Relaxed surfaces of MnMoO4 (C2/m)

Miller indices refer to the conventional cell with roughly a = 10.5 Å, b = 9.5 Å, c = 7.1 Å, beta = 106.5°. A slab's termination, or an adsorbate's site, needn't be the most stable one. Unless it was free, the lattice is the bulk crystal's, which may come from another functional.

A (110) slab (16 Mn, 16 Mo and 64 O atoms), relaxed in r2SCAN:
96
Lattice="8.9025 0 0 0.1283 11.0513 0 0 0 26.8253" pbc="T T F"
O 0.297 4.249 7.512
O 4.812 9.775 7.512
O 6.289 4.145 7.621
O 1.902 9.671 7.621
O 3.269 1.275 7.722
O 6.16 1.398 7.676
O 7.784 6.801 7.722
O 1.773 6.923 7.677
O 0.424 1.209 7.848
O 3.106 4.322 7.839
O 4.939 6.734 7.848
O 7.621 9.847 7.839
Mn 7.882 2.692 7.919
Mn 3.494 8.218 7.919
Mn 4.573 2.864 8.022
Mn 0.186 8.389 8.022
Mo 1.62 5.179 8.223
Mo 6.135 10.704 8.223
Mo 1.884 0.324 8.273
Mo 6.399 5.85 8.273
O 2.045 0.138 10.007
O 8.043 2.649 9.958
O 4.512 3.225 10.037
O 1.347 5.239 9.956
O 6.56 5.664 10.007
O 3.657 8.175 9.958
O 0.124 8.751 10.037
O 5.862 10.765 9.956
Mo 8.273 2.422 11.677
Mo 4.126 3.124 11.74
Mo 3.886 7.948 11.677
Mo 8.641 8.649 11.74
O 3.974 1.342 12.033
O 0.828 1.54 12.032
O 2.594 3.902 12.046
Mn 1.193 5.435 12.027
O 8.489 6.867 12.033
O 5.343 7.065 12.032
O 7.109 9.428 12.046
Mn 5.708 10.961 12.027
Mn 2.268 0.063 12.057
Mn 6.784 5.589 12.057
O 6.909 1.489 12.299
O 2.521 7.015 12.298
O 8.387 4.084 12.452
O 4 9.609 12.452
O 5.399 4.087 12.587
O 1.012 9.613 12.587
O 5.431 0.16 14.238
O 1.043 5.686 14.238
O 2.443 0.163 14.373
O 6.958 5.689 14.373
O 3.921 2.758 14.527
O 8.436 8.284 14.527
O 8.236 0.345 14.78
O 1.1 2.707 14.793
O 6.856 2.905 14.792
Mn 8.561 4.184 14.769
Mn 5.25 4.338 14.798
O 3.849 5.87 14.78
O 5.615 8.233 14.793
O 2.468 8.431 14.792
Mn 4.174 9.71 14.769
Mn 0.863 9.863 14.798
Mo 6.704 1.123 15.085
Mo 2.557 1.825 15.149
Mo 2.317 6.649 15.085
Mo 7.072 7.35 15.148
O 6.318 1.022 16.789
O 8.785 4.109 16.818
O 1.931 6.547 16.789
O 4.398 9.634 16.818
O 2.786 1.598 16.867
O 5.095 4.534 16.869
O 7.302 7.123 16.867
O 0.708 10.059 16.869
Mo 8.946 3.923 18.552
Mo 4.823 4.594 18.603
Mo 4.559 9.448 18.552
Mo 0.436 10.12 18.603
Mn 6.256 1.383 18.804
Mn 1.869 6.909 18.804
Mn 2.948 1.555 18.907
Mn 7.463 7.08 18.907
O 1.503 3.038 18.978
O 3.337 5.451 18.986
O 6.019 8.564 18.977
O 7.852 10.977 18.986
O 4.669 2.849 19.149
O 7.561 2.972 19.103
O 0.282 8.375 19.149
O 3.174 8.498 19.103
O 4.541 0.102 19.204
O 0.153 5.628 19.204
O 6.145 5.523 19.313
O 1.758 11.049 19.313

A (010) slab (24 Mn, 24 Mo and 96 O atoms), relaxed in r2SCAN:
144
Lattice="10.4675 0 0 -4.0976 13.671 0 0 0 30.6155" pbc="T T F"
O 4.686 1.953 7.301
O 3.733 4.883 7.301
O 2.637 8.788 7.301
O 1.684 11.718 7.301
Mn 5.234 0 7.795
Mn 3.185 6.835 7.795
Mo 4.209 3.418 8.219
Mo 2.161 10.253 8.219
O 6.656 0.379 9.148
O 1.762 6.457 9.148
O 4.608 7.214 9.148
O -0.287 13.292 9.148
O 2.831 2.953 9.22
O 5.587 3.882 9.22
O 0.783 9.789 9.22
O 3.538 10.718 9.22
Mo 7.505 0.729 10.648
Mo 0.913 6.107 10.648
Mo 5.457 7.564 10.648
Mo -1.136 12.942 10.648
O 1.487 0.313 10.715
Mn 1.507 2.486 10.703
O 7.838 2.472 10.711
Mn 6.911 4.349 10.703
O 0.581 4.364 10.711
O 6.932 6.523 10.715
O -0.562 7.148 10.715
Mn -0.542 9.322 10.703
O 5.789 9.307 10.711
O -1.468 11.199 10.711
Mn 4.863 11.185 10.703
O 4.883 13.358 10.715
O -0.15 2.079 11.974
O 3.017 2.632 12.041
O 5.402 4.203 12.041
O 8.568 4.756 11.974
O -2.199 8.915 11.974
O 0.968 9.468 12.041
O 3.353 11.039 12.041
O 6.52 11.592 11.974
O 6.553 0.323 12.051
O 1.865 6.513 12.051
O 4.505 7.158 12.051
O -0.184 13.348 12.051
Mn 0 0 12.278
Mn -2.049 6.835 12.278
Mo -1.024 3.418 12.841
Mo -3.073 10.253 12.841
Mo 4.209 3.418 13.046
Mo 2.161 10.253 13.046
Mn 5.234 0 13.596
Mn 3.185 6.835 13.596
O 1.346 0.214 13.86
O 5.082 2.104 13.918
O 8.236 2.685 13.872
O 0.183 4.151 13.872
O 3.336 4.732 13.918
O 7.073 6.622 13.86
O -0.703 7.049 13.86
O 3.034 8.939 13.918
O 6.187 9.52 13.872
O -1.866 10.986 13.872
O 1.287 11.567 13.918
O 5.024 13.457 13.86
O 6.662 0.246 15.308
Mo 2.204 0.66 15.308
O 2.438 2.415 15.308
Mn 6.725 2.479 15.308
Mn 1.693 4.357 15.308
O 5.981 4.42 15.308
Mo 6.215 6.175 15.308
O 1.757 6.589 15.308
O 4.613 7.082 15.308
Mo 0.155 7.496 15.308
O 0.389 9.251 15.308
Mn 4.676 9.314 15.308
Mn -0.355 11.192 15.308
O 3.932 11.256 15.308
Mo 4.166 13.011 15.308
O -0.292 13.425 15.308
O 5.082 2.104 16.697
O 8.236 2.685 16.744
O 0.183 4.151 16.744
O 3.336 4.732 16.697
O 3.034 8.939 16.697
O 6.187 9.52 16.744
O -1.866 10.986 16.744
O 1.287 11.567 16.697
O 1.346 0.214 16.755
O 7.073 6.622 16.755
O -0.703 7.049 16.755
O 5.024 13.457 16.755
Mn 5.234 0 17.019
Mn 3.185 6.835 17.019
Mo 4.209 3.418 17.569
Mo 2.161 10.253 17.569
Mo -1.024 3.418 17.775
Mo -3.073 10.253 17.775
Mn 0 0 18.337
Mn -2.049 6.835 18.337
O 6.553 0.323 18.564
O -0.15 2.079 18.641
O 3.017 2.632 18.574
O 5.402 4.203 18.574
O 8.568 4.756 18.641
O 1.865 6.513 18.564
O 4.505 7.158 18.564
O -2.199 8.915 18.641
O 0.968 9.468 18.574
O 3.353 11.039 18.574
O 6.52 11.592 18.641
O -0.184 13.348 18.564
O 1.487 0.313 19.901
Mn 1.507 2.486 19.913
O 7.838 2.472 19.904
Mn 6.911 4.349 19.913
O 0.581 4.364 19.904
O 6.932 6.523 19.901
O -0.562 7.148 19.901
Mn -0.542 9.322 19.913
O 5.789 9.307 19.904
O -1.468 11.199 19.904
Mn 4.863 11.185 19.913
O 4.883 13.358 19.901
Mo 7.505 0.729 19.967
Mo 0.913 6.107 19.967
Mo 5.457 7.564 19.967
Mo -1.136 12.942 19.967
O 2.831 2.953 21.395
O 5.587 3.882 21.395
O 0.783 9.789 21.395
O 3.538 10.718 21.395
O 6.656 0.379 21.467
O 1.762 6.457 21.467
O 4.608 7.214 21.467
O -0.287 13.292 21.467
Mo 4.209 3.418 22.396
Mo 2.161 10.253 22.396
Mn 5.234 0 22.82
Mn 3.185 6.835 22.82
O 4.686 1.953 23.314
O 3.733 4.883 23.314
O 2.637 8.788 23.314
O 1.684 11.718 23.314
